Relaxed structures from a DFT study of SiH(NMe2)3 adsorbed on bare NiAl(110)

They can include metastable forms and reference structures, such as a clean host or a free molecule. Learned potentials proposed many of the starting structures, and made any amorphous part.

A slab (Al32C6H19N3Ni32Si), relaxed in r2SCAN+rVV10 with the first 32 atoms held:
93
Lattice="11.4299 0 0 -5.7149 8.0822 0 0 0 27" pbc="T T F"
Al 1.429 0 5
Al 4.286 0 5
Al 7.144 0 5
Al 10.001 0 5
Ni 0 2.021 5
Ni 2.857 2.021 5
Ni 5.715 2.021 5
Ni 8.572 2.021 5
Al -1.429 4.041 5
Al 1.429 4.041 5
Al 4.286 4.041 5
Al 7.144 4.041 5
Ni -2.857 6.062 5
Ni 0 6.062 5
Ni 2.857 6.062 5
Ni 5.715 6.062 5
Ni 0 0 7.021
Ni 2.857 0 7.021
Ni 5.715 0 7.021
Ni 8.572 0 7.021
Al -1.429 2.021 7.021
Al 1.429 2.021 7.021
Al 4.286 2.021 7.021
Al 7.144 2.021 7.021
Ni -2.857 4.041 7.021
Ni 0 4.041 7.021
Ni 2.857 4.041 7.021
Ni 5.715 4.041 7.021
Al -4.286 6.062 7.021
Al -1.429 6.062 7.021
Al 1.429 6.062 7.021
Al 4.286 6.062 7.021
Al 1.435 0.011 9.012
Al 10.01 0.009 9.035
Ni 0.01 2.038 9.002
Ni 5.713 2.027 9
Ni 8.568 2.019 8.998
Al -1.445 4.048 9.015
Al 7.146 4.044 9.022
Al 4.269 4.051 9.036
Ni -2.866 6.075 8.991
Al -1.436 8.08 9.011
Al 1.43 8.079 9.017
Ni 2.863 2.054 9.064
Al 1.46 4.059 9.084
Ni 0.032 6.056 9.066
Ni 2.877 6.056 9.146
Ni 5.686 6.055 9.061
Ni 0.042 0.038 10.922
Ni 2.841 0.017 10.936
Ni 8.558 0.009 10.911
Ni -0.07 4.023 10.9
Ni 5.722 4.037 10.929
Ni 8.557 4.037 10.938
Ni -0.005 8.079 10.905
Al 4.322 1.943 11.06
Al 1.424 2.04 11.114
Al 7.148 2.011 11.118
Al 9.982 2.011 11.112
Al -4.262 6.073 11.095
Al -1.473 6.077 11.078
Ni 2.915 4.087 11.204
Al 1.357 6.088 11.317
Al 4.356 6.171 11.351
H 4.383 3.663 11.86
Si 2.772 4.855 13.299
H 0.179 4.063 13.466
N 1.271 5.896 13.477
N 4.258 5.967 13.462
H 3.041 1.99 13.645
H 5.449 4.2 13.643
H 3.62 7.986 13.582
H -0.789 5.512 13.749
H 1.76 7.947 13.709
H 6.313 5.72 13.876
C 0.17 5.033 13.966
H 0.098 7.53 14.04
C 5.371 5.199 14.07
C 4.253 7.288 14.123
H 5.269 7.693 14.084
C 1.13 7.193 14.166
C 3.048 2.385 14.662
N 2.804 3.808 14.666
H 0.257 4.883 15.047
H 4.02 2.139 15.116
H 2.27 1.853 15.227
H 5.225 5.12 15.152
H 1.347 7.11 15.237
H 3.938 7.214 15.169
C 2.737 4.349 16.008
H 2.582 5.429 15.989
H 1.909 3.901 16.576
H 3.661 4.153 16.571

A slab (Al32C6H19N3Ni32Si), relaxed in r2SCAN+rVV10 with the first 32 atoms held:
93
Lattice="11.4299 0 0 -5.7149 8.0822 0 0 0 27" pbc="T T F"
Al 1.429 0 5
Al 4.286 0 5
Al 7.144 0 5
Al 10.001 0 5
Ni 0 2.021 5
Ni 2.857 2.021 5
Ni 5.715 2.021 5
Ni 8.572 2.021 5
Al -1.429 4.041 5
Al 1.429 4.041 5
Al 4.286 4.041 5
Al 7.144 4.041 5
Ni -2.857 6.062 5
Ni 0 6.062 5
Ni 2.857 6.062 5
Ni 5.715 6.062 5
Ni 0 0 7.021
Ni 2.857 0 7.021
Ni 5.715 0 7.021
Ni 8.572 0 7.021
Al -1.429 2.021 7.021
Al 1.429 2.021 7.021
Al 4.286 2.021 7.021
Al 7.144 2.021 7.021
Ni -2.857 4.041 7.021
Ni 0 4.041 7.021
Ni 2.857 4.041 7.021
Ni 5.715 4.041 7.021
Al -4.286 6.062 7.021
Al -1.429 6.062 7.021
Al 1.429 6.062 7.021
Al 4.286 6.062 7.021
Al 1.431 0 9.039
Al 4.286 0.001 9.043
Al 7.141 0.001 9.038
Al 10.002 0.004 9.04
Ni 0 2.022 9.011
Ni 2.857 2.02 9.01
Ni 5.716 2.021 9.013
Ni 8.571 2.023 9.011
Al -1.43 4.041 9.044
Al 1.426 4.042 9.038
Al 4.287 4.038 9.04
Al 7.146 4.042 9.038
Ni -2.859 6.062 9.012
Ni 0.002 6.062 9.014
Ni 2.865 6.062 9.025
Ni 5.708 6.062 9.023
Ni 0.002 0.001 10.941
Ni 8.57 0.004 10.934
Ni 2.855 4.039 10.935
Ni 5.718 4.042 10.94
Ni 8.57 4.04 10.95
Ni 2.855 0.002 10.95
Ni 0.001 4.044 10.951
Ni 0 8.081 10.95
Al 1.43 2.022 11.137
Al 4.285 2.022 11.139
Al 7.144 2.02 11.139
Al 9.998 2.021 11.137
Al -4.282 6.061 11.132
Al -1.433 6.063 11.128
Al 1.433 6.063 11.138
Al 4.283 6.062 11.197
H 4.227 6.059 13.264
H 5.506 4.247 13.838
H 5.541 7.859 13.819
H 0.203 4.899 13.859
H 0.234 7.325 13.852
H 7.338 0.105 14.52
H 1.573 4.004 14.52
H -0.721 1.247 14.626
H 4.929 2.79 14.648
N 1.785 6.093 14.58
Si 3.498 6.073 14.59
C 0.991 7.309 14.647
C 0.963 4.897 14.65
C 10.92 0.179 14.778
C 5.159 3.854 14.796
N 4.023 7.566 15.243
N 3.989 4.574 15.254
H 0.322 0.1 15.493
H 5.989 3.921 15.514
H 0.438 4.834 15.615
H 0.464 7.385 15.609
H 8.938 1.041 16.418
H 3.153 3.041 16.437
C 3.481 4.086 16.52
C 3.529 8.072 16.506
H 2.626 4.679 16.846
H 2.663 7.499 16.84
H 4.247 4.132 17.306
H 4.296 8.015 17.291

A slab (Al32C6H19N3Ni32Si), relaxed in r2SCAN+rVV10 with the first 32 atoms held:
93
Lattice="11.4299 0 0 -5.7149 8.0822 0 0 0 27" pbc="T T F"
Al 1.429 0 5
Al 4.286 0 5
Al 7.144 0 5
Al 10.001 0 5
Ni 0 2.021 5
Ni 2.857 2.021 5
Ni 5.715 2.021 5
Ni 8.572 2.021 5
Al -1.429 4.041 5
Al 1.429 4.041 5
Al 4.286 4.041 5
Al 7.144 4.041 5
Ni -2.857 6.062 5
Ni 0 6.062 5
Ni 2.857 6.062 5
Ni 5.715 6.062 5
Ni 0 0 7.021
Ni 2.857 0 7.021
Ni 5.715 0 7.021
Ni 8.572 0 7.021
Al -1.429 2.021 7.021
Al 1.429 2.021 7.021
Al 4.286 2.021 7.021
Al 7.144 2.021 7.021
Ni -2.857 4.041 7.021
Ni 0 4.041 7.021
Ni 2.857 4.041 7.021
Ni 5.715 4.041 7.021
Al -4.286 6.062 7.021
Al -1.429 6.062 7.021
Al 1.429 6.062 7.021
Al 4.286 6.062 7.021
Al 7.179 0.001 8.99
Ni -0.009 2.014 9.018
Ni 5.689 2.007 9.048
Ni 8.588 2.036 9
Al 1.424 4.04 9.027
Al 4.279 4.027 9.024
Al 7.147 4.035 9.023
Al -1.424 4.053 9.026
Ni 2.86 6.047 8.999
Ni 5.705 6.053 8.996
Al -4.29 8.08 9.016
Al 4.281 8.077 9.02
Ni 2.87 1.994 9.096
Ni -2.842 6.085 9.101
Ni -0.018 6.076 9.052
Al -1.456 8.08 9.102
Ni 5.846 0 10.864
Ni 2.881 4.022 10.933
Ni 5.685 4.006 10.926
Ni -2.825 4.063 10.935
Ni -0.027 4.069 10.94
Ni 2.886 8.081 10.938
Ni 5.68 8.078 10.944
Ni 2.72 0.012 11.143
Al -1.429 2.038 11.143
Al 7.191 2.039 11.075
Al 1.384 2.097 11.081
Al 1.468 6.039 11.086
Al 4.276 6.039 11.133
Al 7.088 5.965 11.058
Al 4.319 1.982 11.37
Al -1.394 6.098 11.375
H -4.439 7.709 11.847
Si 3.396 0.041 13.237
N 4.394 1.603 13.478
N -1.382 6.529 13.501
H 0.477 0.418 13.556
H 6.417 0.975 13.564
H 0.653 7.119 13.593
H 2.563 2.657 13.772
H -3.237 5.521 13.803
H -1.793 4.509 13.914
H 6.13 2.648 14.031
H 4.028 3.617 13.963
H 0.337 5.44 14.014
C 5.731 1.631 14.096
C -0.042 6.462 14.111
C 3.582 2.639 14.162
C -2.209 5.489 14.162
N 2.286 0.046 14.569
C 0.883 0.393 14.567
H 0.709 1.38 15.026
H -5.413 7.738 15.138
H 5.683 1.338 15.152
H 3.551 2.46 15.24
H -2.208 5.623 15.247
H -0.074 6.726 15.174
H -1.834 7.869 15.925
C -2.912 8.046 15.921
H 2.617 0.891 16.481
H -3.389 7.229 16.481

A slab (Al32C6H19N3Ni32Si), relaxed in r2SCAN+rVV10 with the first 32 atoms held:
93
Lattice="11.4299 0 0 -5.7149 8.0822 0 0 0 27" pbc="T T F"
Al 1.429 0 5
Al 4.286 0 5
Al 7.144 0 5
Al 10.001 0 5
Ni 0 2.021 5
Ni 2.857 2.021 5
Ni 5.715 2.021 5
Ni 8.572 2.021 5
Al -1.429 4.041 5
Al 1.429 4.041 5
Al 4.286 4.041 5
Al 7.144 4.041 5
Ni -2.857 6.062 5
Ni 0 6.062 5
Ni 2.857 6.062 5
Ni 5.715 6.062 5
Ni 0 0 7.021
Ni 2.857 0 7.021
Ni 5.715 0 7.021
Ni 8.572 0 7.021
Al -1.429 2.021 7.021
Al 1.429 2.021 7.021
Al 4.286 2.021 7.021
Al 7.144 2.021 7.021
Ni -2.857 4.041 7.021
Ni 0 4.041 7.021
Ni 2.857 4.041 7.021
Ni 5.715 4.041 7.021
Al -4.286 6.062 7.021
Al -1.429 6.062 7.021
Al 1.429 6.062 7.021
Al 4.286 6.062 7.021
Ni -0.001 2.02 9.003
Ni 2.859 2.016 9
Ni 5.716 2.017 9.008
Ni 8.572 2.016 9.005
Al -1.43 4.042 9.03
Al 1.429 4.043 9.032
Al 4.293 4.04 9.038
Al 7.138 4.039 9.038
Ni -2.891 6.058 9.039
Ni 0.001 6.061 8.997
Ni 2.891 6.058 9.039
Al -4.288 8.08 9.036
Al -1.428 8.077 9.032
Al 1.43 8.078 9.032
Al 4.287 8.081 9.036
Ni 5.715 6.062 9.077
Ni 5.716 0.007 10.945
Ni -0.001 4.04 10.938
Ni 2.867 4.04 10.925
Ni 5.716 4.049 10.949
Ni 8.565 4.04 10.924
Ni -2.859 8.08 10.932
Ni 2.859 8.079 10.933
Ni 5.715 8.077 10.93
Al -1.426 2.02 11.117
Al 1.425 2.021 11.113
Al 4.283 2.018 11.115
Al 7.15 2.019 11.117
Al -1.415 6.064 11.079
Al 1.417 6.065 11.081
Al -4.275 6.066 11.369
Al 4.277 6.068 11.369
N -4.228 6.03 13.647
H 5.718 3.859 13.675
H 3.212 4.16 13.663
H 8.222 4.161 13.665
N 4.234 6.028 13.661
H -3.008 7.739 13.725
H 3.026 7.745 13.71
H 0.994 0.008 13.827
H -2.167 5.58 13.762
H 2.172 5.58 13.77
H 10.451 0.002 13.869
C -3.113 5.157 14.104
C 3.118 5.153 14.11
Si 5.72 5.22 14.222
C -3.953 7.394 14.155
C 3.954 7.391 14.168
H -3.1 5.092 15.199
H 3.104 5.079 15.204
H -3.869 7.395 15.248
H 3.836 7.386 15.257
H 5.79 2.94 15.77
N 5.729 5.034 15.926
H 5.689 7.074 16.442
C 5.786 3.717 16.534
C 5.727 6.093 16.913
H 6.693 3.602 17.144
H 4.921 3.547 17.19
H 6.631 6.056 17.538
H 4.861 6.008 17.584

A slab (Al32C6H19N3Ni32Si), relaxed in r2SCAN+rVV10 with the first 32 atoms held:
93
Lattice="11.4299 0 0 -5.7149 8.0822 0 0 0 27" pbc="T T F"
Al 1.429 0 5
Al 4.286 0 5
Al 7.144 0 5
Al 10.001 0 5
Ni 0 2.021 5
Ni 2.857 2.021 5
Ni 5.715 2.021 5
Ni 8.572 2.021 5
Al -1.429 4.041 5
Al 1.429 4.041 5
Al 4.286 4.041 5
Al 7.144 4.041 5
Ni -2.857 6.062 5
Ni 0 6.062 5
Ni 2.857 6.062 5
Ni 5.715 6.062 5
Ni 0 0 7.021
Ni 2.857 0 7.021
Ni 5.715 0 7.021
Ni 8.572 0 7.021
Al -1.429 2.021 7.021
Al 1.429 2.021 7.021
Al 4.286 2.021 7.021
Al 7.144 2.021 7.021
Ni -2.857 4.041 7.021
Ni 0 4.041 7.021
Ni 2.857 4.041 7.021
Ni 5.715 4.041 7.021
Al -4.286 6.062 7.021
Al -1.429 6.062 7.021
Al 1.429 6.062 7.021
Al 4.286 6.062 7.021
Al 7.149 -0.001 9.035
Ni -0.001 2.018 9.001
Ni 2.854 2.02 9.006
Ni 5.718 2.019 8.999
Ni 8.574 2.024 9.001
Al -1.424 4.046 9.038
Al 1.433 4.043 9.036
Al 4.28 4.042 9.037
Al 7.14 4.045 9.035
Ni -2.858 6.062 9.001
Ni 0.039 6.059 9.041
Ni 5.677 6.06 9.041
Al -4.289 8.075 9.034
Al -1.427 8.076 9.029
Al 4.282 8.08 9.036
Ni 2.857 6.063 9.072
Ni 2.858 0.004 10.942
Ni -2.859 4.042 10.941
Ni 0.025 4.047 10.938
Ni 2.854 4.046 10.945
Ni 5.697 4.045 10.934
Ni 0.008 8.072 10.926
Ni 2.859 8.072 10.931
Ni 5.703 8.072 10.935
Al -1.433 2.025 11.109
Al 1.421 2.015 11.106
Al 4.297 2.012 11.083
Al 7.147 2.023 11.108
Al -4.28 6.062 11.087
Al -1.437 6.063 11.083
Al 1.435 6.061 11.435
Al 4.275 6.051 11.412
H 3.364 3.132 13.435
H 0.081 7.857 13.547
H 5.596 7.799 13.568
N 4.332 6.117 13.748
N 1.349 6.175 13.713
H 9.624 0.123 13.828
H 7.487 0.179 13.794
H 5.329 4.236 13.795
H 0.383 4.279 13.82
H 6.383 5.646 13.83
H -0.701 5.673 13.783
C 4.697 7.513 14.121
C 0.986 7.569 14.091
C 5.442 5.239 14.204
C 0.242 5.298 14.184
H 2.104 2.306 14.344
C 3.029 2.892 14.445
Si 2.828 5.69 14.617
H 3.785 2.254 14.923
N 2.816 4.101 15.211
H 0.808 7.644 15.17
H 4.884 7.592 15.199
H 5.489 5.194 15.299
H 0.174 5.301 15.28
H 2.794 6.535 15.837
H 1.345 3.311 16.511
C 2.317 3.822 16.546
H 3.017 3.17 17.081
H 2.2 4.74 17.122

A slab (Al32C6H19N3Ni32Si), relaxed in r2SCAN+rVV10 with the first 32 atoms held:
93
Lattice="11.4299 0 0 -5.7149 8.0822 0 0 0 27" pbc="T T F"
Al 1.429 0 5
Al 4.286 0 5
Al 7.144 0 5
Al 10.001 0 5
Ni 0 2.021 5
Ni 2.857 2.021 5
Ni 5.715 2.021 5
Ni 8.572 2.021 5
Al -1.429 4.041 5
Al 1.429 4.041 5
Al 4.286 4.041 5
Al 7.144 4.041 5
Ni -2.857 6.062 5
Ni 0 6.062 5
Ni 2.857 6.062 5
Ni 5.715 6.062 5
Ni 0 0 7.021
Ni 2.857 0 7.021
Ni 5.715 0 7.021
Ni 8.572 0 7.021
Al -1.429 2.021 7.021
Al 1.429 2.021 7.021
Al 4.286 2.021 7.021
Al 7.144 2.021 7.021
Ni -2.857 4.041 7.021
Ni 0 4.041 7.021
Ni 2.857 4.041 7.021
Ni 5.715 4.041 7.021
Al -4.286 6.062 7.021
Al -1.429 6.062 7.021
Al 1.429 6.062 7.021
Al 4.286 6.062 7.021
Al 1.422 0.001 9.036
Al 10.007 0.001 9.039
Ni 0 2.027 9.006
Ni 2.853 2.016 9.006
Ni 5.713 2.017 9.034
Ni 8.578 2.017 9.004
Al -1.429 4.045 9.034
Al 1.432 4.046 9.037
Al 4.283 4.041 9.035
Al 7.145 4.043 9.037
Ni -2.86 6.069 9.001
Ni -0.002 6.069 9.034
Ni 2.866 6.068 9.003
Ni 5.712 6.057 9.018
Al 4.306 0.003 9.085
Al 7.124 0.002 9.084
Ni 2.822 0.003 10.942
Ni 8.607 0.009 10.949
Ni -2.852 4.043 10.948
Ni 2.86 4.047 10.947
Ni 5.715 4.036 10.949
Ni -0.006 4.061 10.947
Ni 0.003 0.003 10.955
Al -1.414 2.031 11.133
Al 1.42 2.039 11.122
Al 4.257 2.049 11.104
Al 7.17 2.041 11.085
Al -1.459 6.051 11.105
Al 1.463 6.057 11.082
Al 7.137 6.054 11.138
Ni 5.71 0.011 11.157
Al 4.288 6.059 11.152
H 5.667 0.071 12.854
H -2.746 8.054 13.632
H 0.347 4.701 13.752
H 8.395 1.966 13.936
H 2.583 1.65 14.012
H 6.701 2.476 14.016
H 1.634 5.892 13.98
C 2.983 0.718 14.432
Si -0.063 8.057 14.442
C 0.773 5.422 14.463
C 7.503 1.986 14.576
H -1.919 5.187 14.746
N 4.323 0.909 14.946
N -0.201 6.416 14.872
N 7.109 0.655 14.991
H 3.312 7.85 15.085
H 2.295 0.384 15.222
H 1.145 4.862 15.333
H 7.73 2.615 15.448
H 4.13 2.937 15.494
C -1.387 5.825 15.465
C 2.434 8.036 15.718
H -2.066 6.601 15.814
C 4.403 1.969 15.934
H 2.063 7.085 16.094
H 5.412 2.039 16.336
H -1.109 5.203 16.325
H 8.476 0.554 16.577
H 3.715 1.772 16.766

A slab (Al32C6H19N3Ni32Si), relaxed in r2SCAN+rVV10 with the first 32 atoms held:
93
Lattice="11.4299 0 0 -5.7149 8.0822 0 0 0 27" pbc="T T F"
Al 1.429 0 5
Al 4.286 0 5
Al 7.144 0 5
Al 10.001 0 5
Ni 0 2.021 5
Ni 2.857 2.021 5
Ni 5.715 2.021 5
Ni 8.572 2.021 5
Al -1.429 4.041 5
Al 1.429 4.041 5
Al 4.286 4.041 5
Al 7.144 4.041 5
Ni -2.857 6.062 5
Ni 0 6.062 5
Ni 2.857 6.062 5
Ni 5.715 6.062 5
Ni 0 0 7.021
Ni 2.857 0 7.021
Ni 5.715 0 7.021
Ni 8.572 0 7.021
Al -1.429 2.021 7.021
Al 1.429 2.021 7.021
Al 4.286 2.021 7.021
Al 7.144 2.021 7.021
Ni -2.857 4.041 7.021
Ni 0 4.041 7.021
Ni 2.857 4.041 7.021
Ni 5.715 4.041 7.021
Al -4.286 6.062 7.021
Al -1.429 6.062 7.021
Al 1.429 6.062 7.021
Al 4.286 6.062 7.021
Ni -0.009 2.014 9.043
Ni 2.87 2.022 9.015
Ni 5.695 2.009 9.02
Al -1.429 4.018 9.031
Al 1.431 4.046 9.025
Al 7.141 4.031 9.022
Al 4.288 4.057 9.03
Ni -2.845 6.051 9.013
Ni -0.024 6.062 9.014
Ni 5.706 6.068 9.044
Al -4.254 8.079 9.008
Al -1.441 8.08 8.991
Al 1.414 8.08 9.037
Ni 8.592 1.995 9.088
Ni 2.878 6.084 9.084
Al 4.275 8.081 9.075
Ni 0.098 0.003 10.879
Ni -0.002 4.014 10.941
Ni 8.576 4.001 10.932
Ni 2.865 4.076 10.933
Ni 5.713 4.065 10.94
Ni 2.919 0.002 10.978
Ni 5.598 -0.001 10.953
Ni 2.787 8.073 11.04
Al 1.466 2.036 11.092
Al 7.103 2.029 11.083
Al 4.281 2.103 11.114
Al -4.255 6.041 11.085
Al -1.439 5.971 11.108
Al 1.392 6.043 11.082
Al -1.403 1.986 11.377
Al 4.32 6.088 11.376
H -1.452 7.79 11.92
Si 3.266 8.074 13.173
H 6.081 0.037 13.361
N 9.953 1.578 13.473
N 4.257 6.503 13.473
H 0.555 0.983 13.599
H 6.276 7.137 13.584
H 8.099 2.593 13.762
H 2.424 5.452 13.768
H -1.887 3.59 13.939
H 3.889 4.482 13.93
C -0.154 1.619 14.123
H 0.229 2.644 14.077
C 9.118 2.604 14.146
C 3.446 5.459 14.146
H 5.988 5.468 14.06
C 5.585 6.484 14.113
C 6.408 0.023 14.403
N 2.132 8.063 14.48
H 6.004 0.922 14.894
H 0.239 7.227 14.886
H -0.218 1.315 15.174
H 9.094 2.435 15.226
H 3.427 5.62 15.227
H 5.523 6.785 15.165
C 2.6 8.052 15.85
H 3.691 8.031 15.895
H 7.975 0.859 16.399
H 2.225 7.173 16.395

A slab (Al32C6H19N3Ni32Si), relaxed in rev-vdW-DF2 with the first 32 atoms held:
93
Lattice="11.5225 0 0 -5.7612 8.1476 0 0 0 27.2187" pbc="T T F"
Al 1.441 0 5.04
Al 4.321 0 5.04
Al 7.202 0 5.04
Al 10.082 0 5.04
Ni 0 2.037 5.04
Ni 2.88 2.037 5.04
Ni 5.761 2.037 5.04
Ni 8.641 2.037 5.04
Al -1.441 4.074 5.04
Al 1.441 4.074 5.04
Al 4.321 4.074 5.04
Al 7.202 4.074 5.04
Ni -2.88 6.111 5.04
Ni 0 6.111 5.04
Ni 2.88 6.111 5.04
Ni 5.761 6.111 5.04
Ni 0 0 7.078
Ni 2.88 0 7.078
Ni 5.761 0 7.078
Ni 8.641 0 7.078
Al -1.441 2.037 7.078
Al 1.441 2.037 7.078
Al 4.321 2.037 7.078
Al 7.202 2.037 7.078
Ni -2.88 4.074 7.078
Ni 0 4.074 7.078
Ni 2.88 4.074 7.078
Ni 5.761 4.074 7.078
Al -4.321 6.111 7.078
Al -1.441 6.111 7.078
Al 1.441 6.111 7.078
Al 4.321 6.111 7.078
Ni -0.001 2.037 9.074
Ni 2.883 2.035 9.072
Ni 5.762 2.038 9.079
Ni 8.64 2.035 9.076
Al -1.441 4.075 9.107
Al 1.44 4.076 9.108
Al 4.328 4.078 9.114
Al 7.196 4.077 9.113
Ni -2.909 6.11 9.103
Ni 0 6.112 9.069
Ni 2.908 6.108 9.103
Ni 5.761 6.113 9.137
Al -4.322 8.145 9.112
Al -1.438 8.146 9.108
Al 1.44 8.147 9.108
Al 4.321 8.146 9.112
Ni 2.88 0.001 11.024
Ni 5.762 0.011 11.041
Ni 8.643 0 11.024
Ni -0.001 4.075 11.034
Ni 2.893 4.076 11.017
Ni 5.762 4.088 11.042
Ni 8.63 4.077 11.017
Ni 5.761 8.146 11.021
Al -1.439 2.04 11.217
Al 1.437 2.041 11.213
Al 4.319 2.04 11.218
Al 7.206 2.04 11.221
Al -1.431 6.116 11.181
Al 1.432 6.117 11.181
Al -4.314 6.121 11.471
Al 4.314 6.122 11.468
H 5.763 3.923 13.774
H 3.244 4.223 13.804
H 8.282 4.233 13.807
N -4.271 6.107 13.788
N 4.266 6.101 13.799
H -3.051 7.829 13.832
H 3.05 7.825 13.813
H 0.983 0.028 13.919
H -2.196 5.666 13.872
H 2.193 5.652 13.872
H 10.535 0.021 13.959
C -3.144 5.242 14.238
C 3.141 5.229 14.239
C -4.003 7.485 14.27
C 3.987 7.476 14.278
Si 5.761 5.282 14.354
H -3.108 5.185 15.341
H 3.101 5.166 15.342
H -3.923 7.516 15.371
H 3.871 7.501 15.377
H 5.811 2.967 15.876
N 5.766 5.067 16.066
H 5.729 7.115 16.595
C 5.806 3.739 16.657
C 5.755 6.124 17.063
H 4.925 3.564 17.306
H 6.712 3.604 17.28
H 4.872 6.04 17.727
H 6.656 6.078 17.707

A slab (Al32C6H19N3Ni32Si), relaxed in vdW-DF2 with the first 32 atoms held:
93
Lattice="11.7522 0 0 -5.8761 8.3101 0 0 0 27.7614" pbc="T T F"
Al 1.469 0 5.141
Al 4.407 0 5.141
Al 7.346 0 5.141
Al 10.283 0 5.141
Ni 0 2.078 5.141
Ni 2.938 2.078 5.141
Ni 5.876 2.078 5.141
Ni 8.814 2.078 5.141
Al -1.469 4.155 5.141
Al 1.469 4.155 5.141
Al 4.407 4.155 5.141
Al 7.346 4.155 5.141
Ni -2.938 6.233 5.141
Ni 0 6.233 5.141
Ni 2.938 6.233 5.141
Ni 5.876 6.233 5.141
Ni 0 0 7.219
Ni 2.938 0 7.219
Ni 5.876 0 7.219
Ni 8.814 0 7.219
Al -1.469 2.078 7.219
Al 1.469 2.078 7.219
Al 4.407 2.078 7.219
Al 7.346 2.078 7.219
Ni -2.938 4.155 7.219
Ni 0 4.155 7.219
Ni 2.938 4.155 7.219
Ni 5.876 4.155 7.219
Al -4.407 6.233 7.219
Al -1.469 6.233 7.219
Al 1.469 6.233 7.219
Al 4.407 6.233 7.219
Ni 0 2.077 9.249
Ni 2.939 2.076 9.249
Ni 0 6.234 9.248
Al 4.407 -0.001 9.309
Al 7.346 0 9.309
Ni 5.876 2.077 9.251
Ni 8.814 2.076 9.25
Al -1.47 4.155 9.308
Al 1.469 4.156 9.309
Al 4.409 4.158 9.308
Al 7.344 4.157 9.307
Ni -2.949 6.232 9.258
Ni 2.949 6.232 9.258
Ni 5.877 6.234 9.271
Al -4.407 8.307 9.309
Al 4.407 8.308 9.309
Ni 0.002 0.001 11.27
Ni 5.876 0.004 11.282
Ni 0 4.156 11.279
Ni 2.948 4.157 11.271
Ni 5.877 4.159 11.271
Ni 8.804 4.158 11.269
Ni -2.945 8.309 11.276
Ni 2.943 8.309 11.275
Al -1.466 6.235 11.437
Al 1.467 6.235 11.44
Al -1.469 2.081 11.461
Al 1.469 2.081 11.462
Al 4.405 2.077 11.463
Al 7.348 2.077 11.464
Al -4.41 6.236 11.592
Al 4.41 6.237 11.58
H 5.864 4.101 14.401
H -2.325 5.778 14.385
H 2.332 5.845 14.405
H -3.173 7.955 14.44
H 3.225 8.004 14.418
H 10.819 0.012 14.575
H 3.337 4.41 14.611
H 8.392 4.361 14.565
N -4.39 6.233 14.587
N 4.405 6.26 14.601
H -4.883 8.308 14.607
C -3.202 5.386 14.906
C 3.2 5.444 14.934
C -4.092 7.644 14.945
C 4.138 7.683 14.93
Si 5.877 5.4 15.091
H -2.987 5.374 15.985
H 2.983 5.454 16.013
H -3.946 7.776 16.029
H 3.997 7.843 16.01
H 5.9 2.907 16.461
N 5.877 4.994 16.785
C 5.902 3.615 17.29
H 5.848 7.009 17.437
H 5.025 3.405 17.92
H 6.799 3.428 17.898
C 5.872 6.001 17.854
H 4.995 5.888 18.508
H 6.768 5.921 18.487

A slab (Al32C6H19N3Ni32Si), relaxed in rev-vdW-DF2 with the first 32 atoms held:
93
Lattice="11.5225 0 0 -5.7612 8.1476 0 0 0 27.2187" pbc="T T F"
Al 1.441 0 5.04
Al 4.321 0 5.04
Al 7.202 0 5.04
Al 10.082 0 5.04
Ni 0 2.037 5.04
Ni 2.88 2.037 5.04
Ni 5.761 2.037 5.04
Ni 8.641 2.037 5.04
Al -1.441 4.074 5.04
Al 1.441 4.074 5.04
Al 4.321 4.074 5.04
Al 7.202 4.074 5.04
Ni -2.88 6.111 5.04
Ni 0 6.111 5.04
Ni 2.88 6.111 5.04
Ni 5.761 6.111 5.04
Ni 0 0 7.078
Ni 2.88 0 7.078
Ni 5.761 0 7.078
Ni 8.641 0 7.078
Al -1.441 2.037 7.078
Al 1.441 2.037 7.078
Al 4.321 2.037 7.078
Al 7.202 2.037 7.078
Ni -2.88 4.074 7.078
Ni 0 4.074 7.078
Ni 2.88 4.074 7.078
Ni 5.761 4.074 7.078
Al -4.321 6.111 7.078
Al -1.441 6.111 7.078
Al 1.441 6.111 7.078
Al 4.321 6.111 7.078
Ni -0.004 2.028 9.111
Ni 2.895 2.04 9.086
Ni 5.739 2.025 9.092
Al -1.44 4.044 9.103
Al 1.443 4.079 9.098
Al 4.324 4.095 9.103
Al 7.198 4.063 9.095
Ni -2.867 6.097 9.086
Ni -0.027 6.11 9.085
Ni 5.756 6.12 9.11
Al -4.284 8.144 9.081
Al -1.454 8.145 9.066
Al 1.423 8.145 9.113
Ni 8.658 2.008 9.163
Ni 2.898 6.137 9.158
Al 4.308 8.147 9.156
Ni 0.105 0.003 10.967
Ni 5.639 0.003 11.045
Ni -0.001 4.043 11.032
Ni 8.644 4.031 11.021
Ni 2.89 4.114 11.021
Ni 5.759 4.102 11.033
Ni 2.943 0.006 11.077
Ni 2.8 8.139 11.138
Al 7.159 2.048 11.184
Al 1.479 2.054 11.191
Al 4.316 2.127 11.214
Al -1.451 6.009 11.206
Al -4.29 6.091 11.185
Al 1.402 6.091 11.18
Al -1.411 2.002 11.475
Al 4.358 6.14 11.477
H -1.464 7.824 12.021
Si 3.279 8.142 13.289
H 6.147 0.054 13.471
N 10.036 1.591 13.583
N 4.274 6.55 13.588
H 0.547 0.968 13.692
H 6.306 7.175 13.708
H 8.18 2.625 13.857
H 2.417 5.513 13.855
H -1.881 3.617 14.048
H 3.88 4.519 14.031
C -0.156 1.618 14.228
H 0.243 2.646 14.181
C 3.443 5.507 14.248
H 6.004 5.492 14.177
C 5.603 6.519 14.235
C 9.204 2.626 14.253
C 6.467 0.042 14.524
N 2.148 8.143 14.614
H 6.057 0.95 15.013
H 0.24 7.307 15.009
H -0.216 1.311 15.287
H 9.169 2.459 15.342
H 3.41 5.662 15.339
H 5.541 6.814 15.298
C 2.611 8.128 15.99
H 3.71 8.103 16.044
H 8.029 0.878 16.543
H 2.226 7.244 16.537
